Relaxed point defects in Zr3PbO8 (I-42m)

Each is one defect in a periodic cell, named by the atoms that it adds and removes. Nearby atoms may have rearranged, and its site needn't be the most stable one. Unless it was free, the lattice is the bulk crystal's, which may come from another functional.

One O vacancy (O39Pb5Zr15, charge +2), loosely relaxed in r2SCAN:
59
Lattice="7.7143 2.5714 -5.3264 -2.5714 7.7143 -5.3264 7.7143 2.5714 5.3264" pbc="T T T"
O 3.965 9.075 -9.059
Zr 5.08 7.697 -7.905
Zr 7.874 10.145 -7.867
O 3.629 6.608 -6.978
O 6.598 8.772 -6.979
O 1.403 8.851 -6.957
O 6.367 6.326 -6.395
O 3.898 9.042 -6.406
O 9.021 9.044 -6.377
Zr 2.529 7.692 -5.321
Zr 7.673 7.672 -5.328
Pb 5.24 5.052 -5.178
Pb 10.29 10.264 -5.232
O 3.89 6.432 -4.301
O 6.383 9.043 -4.304
O 6.906 3.988 -4.238
O 8.872 6.206 -4.218
O -1.137 6.896 -4.234
O 1.041 8.905 -4.199
O 11.611 8.991 -4.237
O 8.975 11.527 -4.232
O 3.994 3.792 -3.709
O 11.612 6.503 -3.722
O 6.461 6.615 -3.666
O 8.87 8.804 -3.673
O 3.626 8.94 -3.744
O 1.476 6.473 -3.648
Zr 2.662 5.06 -2.691
Zr 5.009 7.775 -2.732
Zr 7.685 10.249 -2.679
Zr 5.173 2.469 -2.614
Zr 10.288 7.703 -2.621
Zr 7.594 5.332 -2.549
O 6.261 3.992 -1.673
O 4.018 6.276 -1.682
O 6.241 9.103 -1.705
O 1.185 3.979 -1.647
O 11.449 3.995 -1.619
O 9.189 6.276 -1.637
O 8.956 3.792 -1.32
O 1.295 1.295 -1.117
O 3.821 3.808 -1.1
O 11.645 6.478 -1.065
O 3.774 8.912 -1.134
O 6.539 6.44 -1.028
O 8.884 8.961 -1.041
Zr 5.091 10.209 -0.175
Zr 5.117 5.141 -0.064
Zr 10.276 5.122 -0.087
Pb 2.548 2.573 -0.026
Pb 7.708 2.654 -0.01
Pb 7.68 7.784 0.192
O 6.448 3.966 1.045
O 9.108 6.448 1.058
O 9.077 3.946 1.577
O 6.458 6.558 1.661
Zr 5.071 2.605 2.668
Zr 7.732 5.153 2.658
O 6.548 3.696 3.624

One O vacancy (O39Pb5Zr15, charge +3, atomic moments summing to 0.9 μB), loosely relaxed in r2SCAN:
59
Lattice="7.7143 2.5714 -5.3264 -2.5714 7.7143 -5.3264 7.7143 2.5714 5.3264" pbc="T T T"
O 3.971 9.084 -9.079
Zr 5.087 7.68 -7.892
Zr 7.864 10.153 -7.859
O 3.626 6.609 -6.968
O 6.599 8.77 -6.971
O 1.4 8.848 -6.947
O 6.363 6.321 -6.402
O 3.899 9.044 -6.421
O 9.026 9.043 -6.386
Zr 2.531 7.698 -5.324
Zr 7.677 7.672 -5.332
Pb 5.234 5.059 -5.173
Pb 10.286 10.259 -5.237
O 3.879 6.436 -4.289
O 6.386 9.047 -4.297
O 6.92 3.985 -4.23
O 8.873 6.198 -4.21
O -1.149 6.905 -4.223
O 1.029 8.903 -4.192
O 11.622 9 -4.222
O 8.983 11.537 -4.215
O 3.625 8.946 -3.757
O 4.005 3.802 -3.714
O 1.455 6.458 -3.659
O 6.453 6.607 -3.678
O 8.876 8.803 -3.683
Zr 2.664 5.058 -2.688
Zr 5.002 7.771 -2.734
Zr 7.69 10.226 -2.667
Zr 5.152 2.478 -2.6
Zr 10.281 7.707 -2.611
Zr 7.603 5.328 -2.543
O 6.264 3.993 -1.669
O 4.017 6.277 -1.672
O 6.239 9.096 -1.699
O 1.186 3.979 -1.636
O 11.454 3.992 -1.611
O 9.189 6.282 -1.625
O 8.957 3.794 -1.324
O 1.297 1.296 -1.134
O 3.825 3.802 -1.107
O 11.651 6.481 -1.074
O 3.766 8.912 -1.146
O 6.542 6.446 -1.036
O 8.88 8.956 -1.047
Zr 5.093 10.215 -0.205
Zr 10.29 5.13 -0.106
Zr 5.125 5.152 -0.08
Pb 2.543 2.569 -0.033
Pb 7.706 2.652 -0.016
Pb 7.686 7.779 0.196
O 6.451 3.976 1.054
O 9.119 6.432 1.074
O 3.89 3.928 1.594
O 9.074 3.936 1.564
O 6.469 6.569 1.656
Zr 5.075 2.597 2.672
Zr 7.717 5.162 2.671
O 6.545 3.697 3.629

One Zr vacancy (O40Pb5Zr14, charge -4), loosely relaxed in r2SCAN:
59
Lattice="7.7143 2.5714 -5.3264 -2.5714 7.7143 -5.3264 7.7143 2.5714 5.3264" pbc="T T T"
Zr 7.753 10.294 -7.976
Zr 5.224 7.803 -7.947
O 1.444 8.739 -7.037
O 6.533 9.017 -6.867
O 3.92 8.99 -6.419
O 6.41 6.555 -6.313
O 9.038 9.15 -6.346
Pb 5.287 5.059 -5.389
Zr 2.661 7.63 -5.383
Zr 7.798 7.799 -5.276
Pb 5.144 10.282 -5.327
Pb 10.365 10.422 -5.266
O 9.184 6.587 -4.389
O 11.387 8.831 -4.392
O 4.011 6.385 -4.312
O 1.414 9.014 -4.344
O 6.439 9.059 -4.239
O 6.276 3.916 -3.99
O -1.129 6.366 -3.991
O 3.877 8.894 -3.791
O 3.587 3.639 -3.608
O 9.105 3.967 -3.611
O 11.716 6.496 -3.583
O 1.563 6.645 -3.604
O 6.688 6.585 -3.62
O 8.863 8.93 -3.583
O 11.47 11.456 -3.61
Zr 5.105 2.556 -2.65
Zr 2.572 5.139 -2.664
Zr 5.153 7.674 -2.681
Zr 10.287 7.711 -2.667
Zr 7.622 10.361 -2.71
Zr 7.636 5.048 -2.622
O 11.5 9.139 -1.751
O 1.067 4.128 -1.727
O 11.411 4.116 -1.711
O 4.078 6.15 -1.727
O 9.071 6.285 -1.747
O 14.031 6.527 -1.719
O 6.54 8.895 -1.721
O 6.323 3.836 -1.541
O 1.347 1.438 -1.341
O 3.791 8.839 -1.341
O 8.936 3.863 -1.093
O 3.816 3.701 -1.021
O 6.448 6.296 -0.987
O 11.409 6.611 -0.942
O 9.16 8.815 -0.942
Zr 10.199 5.222 -0.057
Pb 7.572 7.792 -0.063
Pb 2.49 2.428 0.057
Zr 5.062 5.049 0.051
O 11.443 3.837 0.983
O 8.849 6.467 1.016
O 6.424 3.792 1.089
O 8.982 3.961 1.537
O 6.171 6.269 1.704
Zr 5.237 2.489 2.618
Zr 7.702 5.177 2.646

One Zr vacancy (O40Pb5Zr14, charge -3, atomic moments summing to 0.9 μB), loosely relaxed in r2SCAN:
59
Lattice="7.7143 2.5714 -5.3264 -2.5714 7.7143 -5.3264 7.7143 2.5714 5.3264" pbc="T T T"
O 3.763 8.905 -8.934
Zr 7.756 10.297 -7.969
Zr 5.21 7.806 -7.939
O 1.435 8.746 -7.029
O 6.542 9.002 -6.876
O 3.913 8.994 -6.41
O 9.041 9.149 -6.351
O 6.405 6.545 -6.328
Pb 5.275 5.06 -5.395
Zr 2.655 7.638 -5.374
Zr 7.788 7.792 -5.283
Pb 5.143 10.282 -5.328
Pb 10.367 10.413 -5.258
O 9.173 6.58 -4.375
O 11.395 8.834 -4.379
O 4.009 6.385 -4.306
O 1.406 9.017 -4.329
O 6.435 9.054 -4.249
O 6.285 3.918 -3.997
O -1.14 6.363 -3.998
O 3.864 8.888 -3.786
O 3.596 3.645 -3.615
O 9.097 3.946 -3.608
O 11.717 6.496 -3.594
O 1.548 6.637 -3.611
O 6.68 6.577 -3.628
O 8.864 8.927 -3.593
Zr 2.572 5.139 -2.666
Zr 5.15 7.672 -2.685
Zr 10.288 7.709 -2.667
Zr 7.623 10.348 -2.718
Zr 5.104 2.558 -2.646
Zr 7.645 5.046 -2.616
O 1.075 4.115 -1.72
O 11.42 4.111 -1.702
O 4.07 6.159 -1.72
O 9.072 6.284 -1.737
O 6.52 8.903 -1.724
O 11.499 9.14 -1.742
O 6.315 3.85 -1.546
O 1.351 1.429 -1.334
O 3.791 8.85 -1.334
O 8.943 3.858 -1.082
O 3.811 3.7 -1.028
O 6.452 6.305 -1
O 11.415 6.603 -0.956
O 9.156 8.826 -0.957
Pb 7.583 7.791 -0.076
Zr 5.068 5.056 0.041
Zr 10.206 5.215 -0.049
Pb 2.494 2.437 0.071
O 11.454 3.831 0.996
O 8.848 6.47 1.021
O 6.428 3.8 1.08
O 8.998 3.969 1.546
O 6.175 6.28 1.696
Zr 5.241 2.5 2.614
Zr 7.699 5.179 2.638
O 6.34 3.95 3.605

One Pb vacancy (O40Pb4Zr15, charge -4), loosely relaxed in r2SCAN:
59
Lattice="7.7143 2.5714 -5.3264 -2.5714 7.7143 -5.3264 7.7143 2.5714 5.3264" pbc="T T T"
O 3.982 9.09 -9.046
Zr 7.628 10.301 -7.954
Zr 5.121 7.752 -7.942
O 9.001 11.561 -7.051
O 6.598 8.795 -6.998
O 3.815 8.963 -6.522
O 6.417 6.352 -6.305
O 9.011 8.902 -6.308
Zr 2.648 7.862 -5.393
Pb 10.337 10.217 -5.393
Pb 5.078 5.086 -5.268
Zr 7.56 7.788 -5.264
O 3.757 6.407 -4.352
O 9.078 11.561 -4.352
O 6.431 3.827 -4.257
O 8.925 6.431 -4.288
O -1.286 6.456 -4.258
O 11.65 8.998 -4.286
O 6.462 8.955 -4.135
O 8.878 3.767 -3.721
O 3.655 8.825 -3.661
O 3.872 3.819 -3.582
O 6.421 6.426 -3.605
O 1.27 6.46 -3.585
O 11.576 6.458 -3.637
O 9.003 8.971 -3.638
Zr 2.572 5.14 -2.666
Zr 10.285 7.709 -2.666
Zr 5.162 7.797 -2.701
Zr 7.672 10.263 -2.715
Zr 5.227 2.551 -2.627
Zr 7.732 5.096 -2.618
O 3.856 1.294 -1.723
O 1.249 3.841 -1.749
O 6.257 4.058 -1.669
O 3.888 6.444 -1.75
O 9.022 6.428 -1.694
O 11.54 8.996 -1.693
O 6.337 9.125 -1.611
O 9.043 3.886 -1.196
O 1.253 1.284 -1.071
O 3.886 8.999 -1.071
O 3.839 3.955 -0.978
O 11.561 6.349 -1.043
O 6.427 6.506 -0.977
O 8.997 9.077 -1.046
Pb 2.519 2.631 -0.066
Zr 10.21 4.986 -0.065
Zr 5.142 10.283 -0.002
Zr 5.294 5.064 0.067
Pb 7.775 7.762 0.061
O 3.783 1.293 0.975
O 9.095 6.439 0.976
O 6.398 3.894 1.19
O 9.204 4.027 1.668
O 6.436 6.423 1.721
Zr 5.187 2.586 2.61
Zr 7.695 5.053 2.625
O 6.511 3.734 3.719

One Pb vacancy (O40Pb4Zr15, charge -3, atomic moments summing to 0.9 μB), loosely relaxed in r2SCAN:
59
Lattice="7.7143 2.5714 -5.3264 -2.5714 7.7143 -5.3264 7.7143 2.5714 5.3264" pbc="T T T"
O 3.977 9.09 -9.053
Zr 5.122 7.75 -7.952
Zr 7.632 10.296 -7.966
O 6.587 8.809 -6.99
O 8.99 11.564 -7.047
O 3.81 8.95 -6.531
O 6.418 6.358 -6.314
O 9.013 8.903 -6.319
Zr 2.637 7.848 -5.377
Pb 10.331 10.221 -5.389
Pb 5.08 5.093 -5.271
Zr 7.575 7.778 -5.28
O 6.433 3.838 -4.252
O -1.29 6.444 -4.253
O 3.759 6.407 -4.34
O 8.927 6.429 -4.284
O 11.648 8.998 -4.283
O 9.071 11.561 -4.343
O 6.473 8.95 -4.125
O 8.881 3.765 -3.727
O 3.67 8.837 -3.669
O 3.869 3.817 -3.592
O 6.425 6.437 -3.61
O 1.273 6.462 -3.594
O 11.582 6.463 -3.643
O 8.996 8.967 -3.644
Zr 2.572 5.14 -2.667
Zr 10.283 7.709 -2.665
Zr 5.16 7.792 -2.689
Zr 7.675 10.265 -2.704
Zr 5.224 2.554 -2.639
Zr 7.73 5.099 -2.628
O 3.866 1.291 -1.719
O 1.249 3.843 -1.739
O 6.27 4.043 -1.66
O 3.888 6.441 -1.74
O 9.026 6.421 -1.689
O 11.536 9.002 -1.687
O 6.336 9.12 -1.604
O 9.05 3.897 -1.206
O 1.263 1.28 -1.076
O 3.874 9.003 -1.077
O 3.839 3.953 -0.991
O 11.564 6.35 -1.047
O 6.427 6.5 -0.986
O 8.996 9.075 -1.049
Pb 2.526 2.628 -0.063
Zr 10.219 5.002 -0.047
Zr 5.281 5.074 0.049
Zr 5.142 10.283 -0.001
Pb 7.774 7.756 0.057
O 3.789 1.292 0.984
O 9.092 6.44 0.988
O 6.388 3.899 1.201
O 9.19 4.015 1.66
O 6.431 6.413 1.717
Zr 5.183 2.584 2.62
Zr 7.7 5.058 2.636
O 6.513 3.738 3.725

One interstitial O atom (O41Pb5Zr15, charge -2), loosely relaxed in r2SCAN:
61
Lattice="7.7143 2.5714 -5.3264 -2.5714 7.7143 -5.3264 7.7143 2.5714 5.3264" pbc="T T T"
O 4.101 9.112 -9.006
Zr 5.179 7.644 -7.962
Zr 7.668 10.348 -7.955
O 1.471 8.678 -7.205
O 6.404 8.982 -6.981
O 3.838 9.048 -6.421
O 6.258 6.611 -6.244
O 8.294 9.858 -5.971
Zr 2.545 7.762 -5.467
Zr 7.858 7.875 -5.418
Pb 5.197 10.237 -5.35
Pb 10.303 10.132 -5.259
Zr 12.821 12.744 -5.307
Pb 5.162 5.209 -5.161
O 1.162 8.835 -4.405
O 11.988 9.182 -4.372
O 6.461 3.825 -4.324
O -1.169 6.495 -4.254
O 3.733 6.509 -4.33
O 8.854 6.392 -4.151
O 6.375 8.923 -4.169
O 3.703 8.992 -3.759
O 8.872 3.813 -3.677
O 3.911 3.87 -3.69
O 8.955 8.921 -3.595
O 6.364 6.426 -3.527
O 1.321 6.385 -3.232
Zr 5.168 2.489 -2.741
Zr 5.011 7.752 -2.735
Zr 2.606 4.994 -2.553
Zr 7.682 5.164 -2.587
Zr 10.275 7.633 -2.617
Zr 7.63 10.108 -2.543
O 11.316 4.277 -1.892
O 4.198 6.143 -1.802
O 11.34 9.164 -1.783
O 6.279 3.92 -1.713
O 1.099 3.797 -1.593
O 9.165 6.327 -1.611
O 6.231 8.967 -1.581
O 3.737 8.896 -1.152
O 1.367 1.17 -1.085
O 3.885 3.507 -1.131
O 8.883 3.953 -1.056
O 11.66 6.584 -1.097
O 6.626 6.226 -0.888
O 8.904 8.914 -0.939
O 2.275 5.508 -0.486
Zr 5.049 5.012 -0.161
Zr 10.402 5.106 -0.084
Pb 2.426 2.569 0.111
Pb 7.731 7.593 0.207
O 11.933 4.144 0.854
O 6.488 3.892 1.037
O 9.166 6.358 1.116
O 9.277 3.846 1.612
O 3.925 3.965 1.553
O 6.64 6.446 1.862
Zr 5.186 2.655 2.64
Zr 7.849 4.975 2.602
O 6.611 3.709 3.653

One interstitial O atom (O41Pb5Zr15, charge -1, atomic moments summing to 0.9 μB), loosely relaxed in r2SCAN:
61
Lattice="7.7143 2.5714 -5.3264 -2.5714 7.7143 -5.3264 7.7143 2.5714 5.3264" pbc="T T T"
O 4.018 9.065 -8.997
Zr 5.183 7.641 -8.015
Zr 7.654 10.337 -7.958
O 1.42 8.821 -7.051
O 6.383 8.932 -7.004
O 6.418 6.417 -6.391
O 3.805 9.101 -6.371
O 9.727 8.24 -5.958
O 8.287 9.733 -5.94
Zr 2.584 7.769 -5.37
Zr 7.762 7.737 -5.314
Pb 5.228 10.243 -5.344
Pb 5.179 5.18 -5.224
Pb 10.287 10.213 -5.197
O 6.428 3.797 -4.321
O -1.232 6.426 -4.255
O 3.786 6.426 -4.301
O 1.229 8.949 -4.306
O 11.738 9.036 -4.284
O 8.97 6.38 -4.2
O 6.383 8.919 -4.198
O 3.854 3.788 -3.694
O 8.868 3.773 -3.671
O 6.494 6.478 -3.678
O 3.735 8.887 -3.689
O 8.957 8.91 -3.54
O 1.35 6.475 -3.328
Zr 5.177 2.533 -2.681
Zr 5.109 7.7 -2.671
Zr 2.617 5.04 -2.63
Zr 7.749 5.172 -2.632
Zr 10.356 7.676 -2.64
Zr 7.682 10.219 -2.576
O 11.368 4.177 -1.77
O 4.179 6.152 -1.759
O 1.227 3.738 -1.683
O 6.318 3.993 -1.722
O 11.419 9.179 -1.696
O 9.173 6.348 -1.646
O 6.271 9.048 -1.63
O 3.902 3.704 -1.078
O 8.946 3.925 -1.058
O 11.645 6.55 -1.083
O 3.793 8.862 -1.083
O 1.346 1.174 -1.039
O 6.558 6.409 -1.041
O 8.941 9.006 -0.926
Zr 5.179 5.089 -0.094
Pb 2.51 2.561 0.007
Zr 10.387 5.159 -0.044
Zr 5.12 10.197 -0.005
Pb 7.75 7.66 0.111
O 6.485 3.818 1.009
O 11.739 3.999 1.023
O 9.106 6.419 1.069
O 9.162 3.877 1.642
O 3.978 3.951 1.603
O 6.459 6.319 1.665
Zr 5.155 2.571 2.621
Zr 7.753 5.026 2.633
O 6.596 3.646 3.633

One interstitial Zr atom (O40Pb5Zr16, charge +4), loosely relaxed in r2SCAN:
61
Lattice="7.7143 2.5714 -5.3264 -2.5714 7.7143 -5.3264 7.7143 2.5714 5.3264" pbc="T T T"
Zr 5.123 7.772 -8.003
Zr 7.926 10.413 -7.932
O 6.696 8.861 -7.23
O 1.545 8.876 -6.878
O 3.736 6.695 -6.835
O 6.363 6.346 -6.494
O 9.128 9.176 -6.451
O 4.044 9.09 -6.398
Zr 7.764 7.759 -5.786
Zr 2.597 7.772 -5.339
Pb 5.254 10.229 -5.151
Pb 5.257 5.193 -5.123
Pb 10.346 10.307 -5.15
O 8.494 6.27 -4.417
O 6.37 8.477 -4.411
O 6.54 3.727 -4.233
O 3.801 6.437 -4.163
O 8.856 11.523 -4.225
O 11.619 8.95 -4.14
O 9.032 3.572 -3.821
O 3.685 8.955 -3.774
O 3.909 3.78 -3.724
O 1.338 6.473 -3.71
O 11.592 6.47 -3.718
O 8.955 8.88 -3.625
O 11.406 11.51 -3.614
O 6.27 6.197 -3.32
Zr 7.797 4.705 -2.698
Zr 2.696 5.064 -2.675
Zr 7.662 7.598 -2.675
Zr 5.18 2.606 -2.568
Zr 4.783 7.698 -2.646
Zr 7.824 10.558 -2.596
Zr 10.608 7.826 -2.545
O 9.138 6.3 -1.963
O 6.342 9.102 -1.97
O 1.16 4.004 -1.81
O 6.292 3.99 -1.57
O 11.515 4.125 -1.605
O 3.988 6.239 -1.529
O 1.438 1.339 -1.152
O 3.777 3.81 -1.082
O 9.021 3.782 -1.135
O 11.648 6.614 -1.066
O 3.831 8.926 -1.132
O 8.844 8.852 -1.116
O 6.616 6.592 -0.991
Zr 10.372 5.164 -0.08
Zr 5.261 5.204 -0.037
Pb 2.534 2.677 0.168
Pb 7.741 7.763 0.409
O 6.015 8.784 0.867
O 9.129 6.36 1.004
O 3.831 1.292 1.112
O 6.418 3.845 1.09
O 8.979 3.805 1.564
O 6.387 6.326 1.631
Zr 5.166 2.647 2.637
Zr 7.669 5.088 2.632
O 6.6 3.7 3.677
Zr 7.787 2.609 5.152

One interstitial Zr atom (O40Pb5Zr16, charge +5, atomic moments summing to 0.9 μB), loosely relaxed in r2SCAN:
61
Lattice="7.7143 2.5714 -5.3264 -2.5714 7.7143 -5.3264 7.7143 2.5714 5.3264" pbc="T T T"
O 3.741 9.001 -8.98
Zr 5.122 7.777 -8.025
Zr 7.947 10.405 -7.935
O 6.713 8.838 -7.26
O 1.578 8.877 -6.874
O 3.733 6.694 -6.838
O 6.355 6.336 -6.504
O 4.078 9.074 -6.405
O 9.113 9.184 -6.449
Zr 7.758 7.751 -5.795
Zr 2.621 7.79 -5.335
Pb 5.225 5.166 -5.175
Pb 10.343 10.314 -5.155
Pb 5.256 10.213 -5.143
O 8.439 6.264 -4.387
O 6.356 8.384 -4.381
O 6.543 3.802 -4.236
O 3.873 6.446 -4.163
O 11.612 8.969 -4.131
O 9.025 3.544 -3.828
O 3.685 8.954 -3.78
O 3.903 3.788 -3.743
O 1.391 6.479 -3.726
O 8.953 8.9 -3.642
O 6.282 6.191 -3.064
Zr 7.837 4.7 -2.671
Zr 2.709 5.068 -2.663
Zr 7.696 7.642 -2.657
Zr 5.19 2.618 -2.58
Zr 4.789 7.73 -2.613
Zr 10.615 7.833 -2.556
Zr 7.833 10.598 -2.584
O 6.344 9.132 -1.972
O 9.131 6.295 -1.941
O 1.163 4.004 -1.808
O 6.301 3.975 -1.557
O 11.519 4.122 -1.604
O 3.956 6.247 -1.517
O 1.428 1.357 -1.161
O 9.042 3.75 -1.139
O 3.764 3.796 -1.084
O 11.636 6.599 -1.104
O 8.835 8.838 -1.131
O 3.816 8.946 -1.138
O 6.52 6.597 -1.007
Zr 10.369 5.155 -0.092
Zr 5.188 5.133 -0.018
Pb 2.502 2.667 0.171
Pb 7.764 7.772 0.429
O 6.024 8.753 0.817
O 9.092 6.325 0.993
O 3.827 1.3 1.112
O 6.412 3.835 1.095
O 11.446 3.828 1.113
O 8.976 3.782 1.549
O 3.881 3.919 1.569
O 6.388 6.326 1.595
Zr 5.163 2.649 2.627
Zr 7.668 5.09 2.614
O 6.595 3.704 3.677
Zr 7.777 2.615 5.152

One interstitial Pb atom (O40Pb6Zr15, charge +4), loosely relaxed in r2SCAN:
61
Lattice="7.7143 2.5714 -5.3264 -2.5714 7.7143 -5.3264 7.7143 2.5714 5.3264" pbc="T T T"
Zr 5.096 7.77 -7.996
Zr 7.871 10.383 -7.936
O 6.665 8.834 -7.215
O 1.484 8.86 -6.909
O 3.735 6.648 -6.834
O 6.33 6.328 -6.446
O 3.99 9.056 -6.409
O 9.116 9.12 -6.432
Zr 7.735 7.716 -5.768
Zr 2.553 7.723 -5.341
Pb 5.197 10.252 -5.196
Pb 10.325 10.28 -5.154
Pb 5.182 5.143 -5.138
O 8.601 6.285 -4.451
O -1.671 6.235 -4.423
O 6.587 8.841 -4.436
O 6.55 3.775 -4.232
O 3.788 6.435 -4.158
O 11.648 8.957 -4.142
O 9.017 3.604 -3.816
O 3.721 8.935 -3.769
O 3.963 3.801 -3.697
O 1.336 6.5 -3.668
O 11.43 11.541 -3.651
O 9.072 8.946 -3.534
O 6.277 6.297 -3.408
Zr 7.765 4.756 -2.718
Zr 2.668 5.05 -2.681
Zr 7.742 10.587 -2.674
Zr 5.164 2.572 -2.572
Zr 4.787 7.674 -2.612
Pb 7.695 7.652 -2.582
Zr 10.642 7.773 -2.568
O 9.218 6.221 -1.948
O 6.246 9.17 -1.935
O 1.12 3.996 -1.85
O 6.276 3.978 -1.582
O 11.488 4.07 -1.612
O 3.985 6.224 -1.518
O 1.375 1.325 -1.165
O 8.977 3.779 -1.157
O 3.764 3.8 -1.087
O 11.649 6.544 -1.09
O 3.802 8.904 -1.118
O 8.838 8.872 -1
O 6.615 6.543 -0.947
Zr 10.317 5.124 -0.098
Zr 5.175 10.292 -0.136
Zr 5.206 5.144 -0.022
Pb 2.539 2.611 0.128
Pb 7.724 7.728 0.475
O 9.287 6.501 0.955
O 3.849 1.287 1.109
O 6.426 3.837 1.108
O 11.438 3.823 1.085
O 8.992 3.957 1.526
O 3.942 3.903 1.571
O 6.4 6.32 1.667
Zr 5.153 2.589 2.643
Zr 7.63 5.046 2.689
O 6.555 3.673 3.704

One interstitial Pb atom (O40Pb6Zr15, charge +2), loosely relaxed in r2SCAN:
61
Lattice="7.7143 2.5714 -5.3264 -2.5714 7.7143 -5.3264 7.7143 2.5714 5.3264" pbc="T T T"
Zr 5.103 7.729 -8.025
Zr 7.823 10.378 -7.96
O 6.593 8.858 -7.202
O 1.394 8.938 -6.922
O 3.797 6.573 -6.83
O 6.356 6.321 -6.468
O 9.083 9.108 -6.471
O 3.923 9.006 -6.412
Zr 7.717 7.714 -5.816
Zr 2.535 7.714 -5.372
Pb 5.145 10.255 -5.238
Pb 5.135 5.152 -5.135
Pb 10.301 10.27 -5.133
O 8.737 6.4 -4.482
O 6.705 9.03 -4.488
O -1.632 6.262 -4.439
O 6.547 3.737 -4.24
O 1.317 8.978 -4.215
O 3.692 6.508 -4.13
O 11.738 8.915 -4.135
O 9.015 3.67 -3.835
O 3.975 3.897 -3.654
O 1.219 6.463 -3.671
O 3.812 8.996 -3.741
O 11.448 11.515 -3.645
O 6.162 6.213 -3.537
O 9.269 9.203 -3.531
Zr 7.733 4.803 -2.733
Zr 2.617 5.12 -2.701
Pb 7.717 7.707 -2.727
Zr 7.701 10.615 -2.739
Zr 5.143 2.567 -2.629
Zr 4.818 7.67 -2.59
Zr 10.622 7.752 -2.59
O 1.13 3.996 -1.869
O 9.301 6.142 -1.924
O 6.148 9.281 -1.926
O 6.323 3.908 -1.596
O 11.473 4.037 -1.632
O 3.928 6.276 -1.505
O 1.342 1.364 -1.181
O 8.949 3.771 -1.18
O 3.798 3.843 -1.09
O 11.675 6.524 -1.092
O 3.764 8.901 -1.095
O 6.528 6.463 -0.995
O 8.918 8.942 -0.998
Zr 10.258 5.138 -0.152
Zr 5.177 10.291 -0.154
Zr 5.182 5.13 -0.042
Pb 2.576 2.594 0.088
Pb 7.713 7.712 0.343
O 9.334 6.58 0.897
O 6.414 3.874 1.108
O 11.458 3.962 1.079
O 8.993 4.037 1.494
O 3.923 3.86 1.582
O 6.494 6.386 1.66
Zr 5.149 2.568 2.657
Zr 7.618 5.05 2.689
O 6.533 3.68 3.695

One interstitial Pb atom (O40Pb6Zr15, charge +3, atomic moments summing to 0.9 μB), loosely relaxed in r2SCAN:
61
Lattice="7.7143 2.5714 -5.3264 -2.5714 7.7143 -5.3264 7.7143 2.5714 5.3264" pbc="T T T"
Zr 5.103 7.742 -8.001
Zr 7.871 10.388 -7.934
O 6.643 8.847 -7.213
O 1.454 8.891 -6.9
O 3.759 6.619 -6.819
O 6.343 6.334 -6.457
O 9.103 9.115 -6.451
O 3.968 9.03 -6.4
Zr 7.735 7.721 -5.796
Zr 2.555 7.73 -5.346
Pb 5.178 10.251 -5.205
Pb 5.183 5.149 -5.122
Pb 10.317 10.265 -5.131
O 8.605 6.295 -4.451
O -1.671 6.225 -4.43
O 6.579 8.833 -4.437
O 6.544 3.734 -4.224
O 1.291 8.995 -4.2
O 3.748 6.455 -4.144
O 11.693 8.937 -4.125
O 9.02 3.607 -3.818
O 3.743 8.951 -3.75
O 3.955 3.826 -3.683
O 1.286 6.477 -3.676
O 9.158 9.046 -3.563
O 11.427 11.509 -3.632
O 6.195 6.203 -3.428
Zr 7.761 4.753 -2.717
Zr 2.658 5.08 -2.686
Pb 7.701 7.651 -2.669
Zr 7.747 10.585 -2.673
Zr 5.162 2.569 -2.586
Zr 4.8 7.673 -2.601
Zr 10.63 7.776 -2.558
O 9.254 6.189 -1.934
O 6.216 9.207 -1.921
O 1.14 3.986 -1.844
O 6.307 3.939 -1.573
O 11.493 4.063 -1.606
O 3.959 6.252 -1.502
O 1.373 1.335 -1.165
O 8.981 3.772 -1.156
O 3.784 3.822 -1.079
O 11.665 6.543 -1.078
O 3.789 8.903 -1.1
O 6.58 6.51 -0.959
O 8.875 8.899 -1.007
Zr 10.306 5.128 -0.105
Zr 5.186 10.295 -0.144
Zr 5.206 5.14 -0.028
Pb 2.555 2.611 0.122
Pb 7.721 7.727 0.411
O 9.279 6.51 0.95
O 6.414 3.844 1.122
O 11.446 3.868 1.096
O 8.996 3.957 1.523
O 3.919 3.886 1.588
O 6.449 6.344 1.663
Zr 5.153 2.588 2.656
Zr 7.634 5.045 2.687
O 6.553 3.679 3.706

O in place of one Zr atom (O41Pb5Zr14, charge +2), loosely relaxed in r2SCAN:
60
Lattice="7.7143 2.5714 -5.3264 -2.5714 7.7143 -5.3264 7.7143 2.5714 5.3264" pbc="T T T"
O 4.012 9.053 -9.063
Zr 5.082 7.741 -7.957
Zr 7.698 10.243 -7.852
O 6.48 8.816 -6.959
O 3.801 6.517 -6.919
O 1.263 8.832 -6.901
O 9.015 11.555 -6.949
O 6.531 6.306 -6.454
O 8.933 8.996 -6.505
O 3.754 9.109 -6.477
Pb 10.225 10.284 -5.447
Pb 5.167 5.268 -5.287
Zr 7.761 7.6 -5.314
Zr 2.457 7.753 -5.333
Pb 5.135 10.177 -5.288
O 5.998 3.558 -4.469
O 3.771 6.41 -4.264
O 9.291 6.607 -4.304
O 11.485 9.049 -4.274
O -1.192 6.838 -4.249
O 6.377 8.868 -4.231
O 9.115 11.535 -4.159
O 1.331 6.541 -3.772
O 6.497 6.46 -3.801
O 3.71 8.924 -3.818
O 8.859 8.969 -3.833
O 3.584 3.671 -3.535
O 8.288 4.053 -3.337
Zr 10.322 7.873 -2.887
Zr 5.1 2.48 -2.76
Zr 2.521 5.215 -2.76
Zr 7.715 10.171 -2.659
O 7.567 4.836 -2.597
Zr 5.182 7.667 -2.641
O 6.571 4.174 -1.964
O 3.923 6.218 -1.66
O 6.252 9.208 -1.675
O 1.322 3.93 -1.649
O 10.247 6.359 -1.392
O 3.865 8.871 -1.191
O 8.962 8.857 -1.198
O 4.34 3.636 -0.986
O 11.646 6.23 -0.973
O 6.276 6.718 -1.021
O 9.226 3.591 -0.892
O 1.036 1.481 -0.813
Pb 2.637 2.65 -0.174
Zr 15.262 5.112 -0.111
Zr 5.175 5.26 0.023
Pb 7.614 7.85 0.116
Zr 10.22 5.013 0.264
O 6.69 4.094 0.851
O 8.86 6.402 1.021
O 3.649 1.319 1.14
O 6.313 6.496 1.636
O 4.176 4.107 1.712
O 9.173 3.952 1.828
Zr 5.08 2.495 2.595
Zr 7.668 5.148 2.662
O 6.489 3.665 3.512
